Relaxed structures from a DFT study of Mo on Rh's site at the 1/2⟨110⟩ edge dislocation in Rh (Fm-3m)

They can include metastable forms and reference structures, such as a clean host or a free molecule. Learned potentials proposed many of the starting structures, and made any amorphous part.

The defect in the perfect supercell (MoRh287), relaxed in PBEsol with the first 48 atoms held:
288
Lattice="21.3903 0 0 10.6951 19.6482 0 0 0 9.2623" pbc="T T T"
Rh 5.348 6.549 0
Rh 8.021 6.549 0
Rh 10.695 6.549 0
Rh 13.369 6.549 0
Rh 9.358 2.183 0.772
Rh 17.38 8.733 0.772
Rh 20.053 8.733 0.772
Rh 22.727 8.733 0.772
Rh 20.053 15.282 0.772
Rh 8.021 4.366 1.544
Rh 10.695 4.366 1.544
Rh 18.717 10.916 1.544
Rh 21.39 10.916 1.544
Rh 9.358 0 2.316
Rh 6.685 6.549 2.316
Rh 9.358 6.549 2.316
Rh 12.032 6.549 2.316
Rh 20.053 13.099 2.316
Rh 16.043 8.733 3.087
Rh 18.717 8.733 3.087
Rh 21.39 8.733 3.087
Rh 24.064 8.733 3.087
Rh 9.358 4.366 3.859
Rh 20.053 10.916 3.859
Rh 5.348 6.549 4.631
Rh 8.021 6.549 4.631
Rh 10.695 6.549 4.631
Rh 13.369 6.549 4.631
Rh 9.358 2.183 5.403
Rh 17.38 8.733 5.403
Rh 20.053 8.733 5.403
Rh 22.727 8.733 5.403
Rh 20.053 15.282 5.403
Rh 8.021 4.366 6.175
Rh 10.695 4.366 6.175
Rh 18.717 10.916 6.175
Rh 21.39 10.916 6.175
Rh 9.358 0 6.947
Rh 6.685 6.549 6.947
Rh 9.358 6.549 6.947
Rh 12.032 6.549 6.947
Rh 20.053 13.099 6.947
Rh 16.043 8.733 7.719
Rh 18.717 8.733 7.719
Rh 21.39 8.733 7.719
Rh 24.064 8.733 7.719
Rh 9.358 4.366 8.49
Rh 20.053 10.916 8.49
Rh 2.672 0.001 0
Rh 5.348 0.001 0.001
Rh 8.022 0 0
Rh 10.694 0 0
Rh 13.367 0.002 0.001
Rh 16.044 0.001 0
Rh 16.043 6.551 0
Rh 18.717 6.55 0
Rh 21.39 6.55 0
Rh 24.064 6.551 0
Rh 8.022 13.1 0
Rh 10.694 13.1 0
Rh 16.043 13.099 -0.001
Rh 18.717 13.099 0
Rh 21.39 13.099 0
Rh 24.063 13.099 -0.001
Rh 1.347 2.201 0.776
Rh 4.013 2.184 0.772
Rh 6.685 2.183 0.773
Rh 12.031 2.184 0.772
Rh 14.704 2.184 0.773
Rh 17.369 2.201 0.776
Rh 20.053 2.183 0.77
Rh 6.684 8.731 0.772
Rh 9.358 8.732 0.771
Rh 12.032 8.731 0.772
Rh 14.706 8.732 0.772
Rh 25.401 8.732 0.772
Rh 9.358 15.293 0.765
Rh 12.032 15.281 0.773
Rh 14.705 15.283 0.77
Rh 17.38 15.282 0.772
Rh 22.726 15.281 0.771
Rh 25.401 15.283 0.769
Rh 28.074 15.28 0.773
Rh 2.675 4.369 1.544
Rh 5.349 4.367 1.544
Rh 13.367 4.367 1.544
Rh 16.041 4.369 1.545
Rh 18.717 4.369 1.542
Rh 21.39 4.369 1.542
Rh 8.021 10.913 1.544
Rh 10.696 10.914 1.545
Rh 13.369 10.915 1.544
Rh 16.043 10.915 1.543
Rh 24.064 10.915 1.543
Rh 26.738 10.915 1.544
Rh 10.687 17.466 1.531
Rh 13.369 17.466 1.541
Rh 16.045 17.465 1.546
Rh 18.718 17.465 1.544
Rh 21.389 17.465 1.544
Rh 24.061 17.465 1.545
Rh 26.737 17.466 1.54
Rh 29.418 17.465 1.531
Rh 1.336 0.001 2.313
Rh 4.009 -0.001 2.314
Rh 6.685 0 2.316
Rh 12.031 0 2.316
Rh 14.707 -0.001 2.314
Rh 17.38 0.001 2.312
Rh 20.053 0 2.319
Rh 4.01 6.548 2.315
Rh 14.707 6.547 2.315
Rh 20.054 6.549 2.318
Rh 17.38 6.551 2.316
Rh 22.727 6.551 2.316
Rh 9.358 13.082 2.329
Rh 12.03 13.1 2.316
Rh 14.706 13.098 2.314
Rh 17.379 13.099 2.316
Rh 22.727 13.099 2.315
Rh 25.4 13.098 2.315
Rh 28.077 13.1 2.315
Rh 2.675 2.183 3.089
Rh 5.348 2.183 3.088
Rh 8.021 2.183 3.088
Rh 10.695 2.183 3.088
Rh 13.368 2.183 3.088
Rh 16.041 2.183 3.089
Rh 18.715 2.183 3.083
Rh 21.391 2.183 3.083
Rh 5.348 8.733 3.087
Rh 8.021 8.731 3.087
Rh 10.695 8.731 3.088
Rh 13.369 8.732 3.087
Rh 10.694 15.285 3.09
Rh 13.368 15.283 3.086
Rh 16.043 15.282 3.087
Rh 18.716 15.282 3.087
Rh 21.39 15.281 3.087
Rh 24.063 15.281 3.087
Rh 26.738 15.283 3.086
Rh 29.412 15.285 3.089
Rh 4.011 4.367 3.86
Rh 6.685 4.366 3.86
Rh 12.031 4.366 3.86
Rh 14.705 4.366 3.86
Rh 17.379 4.367 3.859
Rh 20.053 4.369 3.857
Rh 22.727 4.366 3.859
Rh 6.684 10.916 3.86
Rh 9.358 10.913 3.861
Rh 12.032 10.915 3.86
Rh 14.707 10.916 3.858
Rh 17.38 10.916 3.859
Rh 22.727 10.916 3.859
Rh 25.4 10.915 3.858
Rh 12.053 17.465 3.86
Rh 14.71 17.465 3.86
Rh 17.382 17.465 3.859
Rh 20.053 17.465 3.859
Rh 22.724 17.465 3.86
Rh 25.396 17.465 3.859
Rh 28.054 17.465 3.859
Rh 30.748 17.465 3.859
Rh 2.673 -0.001 4.633
Rh 5.348 0.001 4.632
Rh 8.021 0.001 4.632
Rh 10.695 0 4.632
Rh 13.368 0 4.631
Rh 16.043 -0.001 4.633
Rh 16.043 6.55 4.631
Rh 24.064 6.549 4.631
Rh 18.716 6.551 4.631
Rh 21.391 6.551 4.631
Rh 8.02 13.099 4.636
Rh 10.696 13.099 4.636
Rh 13.37 13.099 4.63
Rh 16.043 13.099 4.631
Rh 18.716 13.099 4.631
Rh 21.39 13.099 4.631
Rh 24.063 13.099 4.631
Rh 26.736 13.099 4.63
Rh 10.695 19.646 4.629
Rh 29.412 19.645 4.629
Rh 1.335 2.182 5.404
Rh 4.011 2.184 5.404
Rh 6.684 2.183 5.403
Rh 12.032 2.183 5.403
Rh 14.705 2.184 5.404
Rh 17.382 2.182 5.403
Rh 20.053 2.199 5.39
Rh 6.684 8.731 5.403
Rh 9.358 8.733 5.401
Rh 12.032 8.73 5.403
Rh 14.705 8.735 5.403
Rh 25.402 8.735 5.403
Rh 9.359 15.282 5.4
Rh 12.032 15.281 5.406
Rh 14.704 15.283 5.404
Rh 17.38 15.282 5.403
Rh 22.726 15.282 5.403
Rh 25.402 15.283 5.404
Rh 28.075 15.281 5.406
Rh 2.674 4.367 6.175
Rh 5.348 4.367 6.175
Rh 13.368 4.367 6.176
Rh 16.043 4.367 6.175
Rh 18.716 4.369 6.174
Rh 21.391 4.369 6.175
Rh 8.021 10.913 6.176
Rh 10.695 10.913 6.177
Rh 13.371 10.913 6.174
Rh 16.044 10.915 6.175
Rh 24.062 10.915 6.175
Rh 26.736 10.913 6.174
Rh 10.689 17.465 6.188
Rh 13.369 17.464 6.178
Rh 16.046 17.465 6.173
Rh 18.718 17.465 6.175
Rh 21.389 17.465 6.175
Rh 24.061 17.465 6.173
Rh 26.737 17.464 6.178
Rh 29.419 17.465 6.187
Rh 1.338 0.002 6.946
Rh 4.01 -0.001 6.949
Rh 6.685 0.001 6.948
Rh 12.031 0 6.947
Rh 14.706 -0.001 6.949
Rh 17.379 0.001 6.946
Rh 4.011 6.55 6.947
Rh 14.706 6.55 6.946
Rh 17.379 6.551 6.946
Rh 20.053 6.55 6.947
Rh 22.727 6.551 6.947
Rh 9.358 13.099 6.949
Rh 12.043 13.08 6.942
Rh 14.708 13.098 6.946
Rh 17.381 13.098 6.946
Rh 22.726 13.098 6.946
Rh 25.399 13.098 6.946
Rh 28.064 13.081 6.942
Rh 30.749 19.637 6.954
Rh 2.672 2.183 7.72
Rh 5.348 2.183 7.719
Rh 8.022 2.183 7.719
Rh 10.695 2.183 7.719
Rh 13.368 2.183 7.719
Rh 16.044 2.182 7.72
Rh 18.718 2.182 7.718
Rh 21.39 2.183 7.718
Rh 5.348 8.731 7.719
Rh 8.022 8.732 7.718
Rh 10.694 8.732 7.718
Rh 13.369 8.731 7.719
Rh 10.688 15.293 7.722
Rh 13.368 15.281 7.719
Rh 16.044 15.28 7.718
Rh 18.717 15.282 7.719
Rh 21.389 15.282 7.719
Rh 24.063 15.281 7.718
Rh 26.739 15.281 7.719
Rh 29.418 15.292 7.722
Rh 4.011 4.367 8.49
Rh 6.685 4.366 8.491
Rh 12.031 4.366 8.491
Rh 14.706 4.367 8.49
Rh 17.38 4.369 8.489
Rh 20.053 4.364 8.489
Rh 22.727 4.369 8.489
Rh 6.684 10.913 8.492
Rh 9.358 10.918 8.492
Rh 12.032 10.913 8.492
Rh 14.706 10.915 8.491
Rh 17.38 10.916 8.491
Rh 22.726 10.916 8.491
Rh 25.4 10.915 8.491
Rh 12.018 17.465 8.49
Rh 14.723 17.465 8.49
Rh 17.381 17.465 8.491
Rh 20.053 17.465 8.491
Rh 22.726 17.465 8.49
Rh 25.383 17.465 8.491
Rh 28.088 17.465 8.491
Mo 30.748 17.465 8.49
Rh 13.367 13.1 9.261
Rh 26.739 13.099 9.261
Rh 10.688 19.638 9.259
Rh 29.418 19.638 9.259
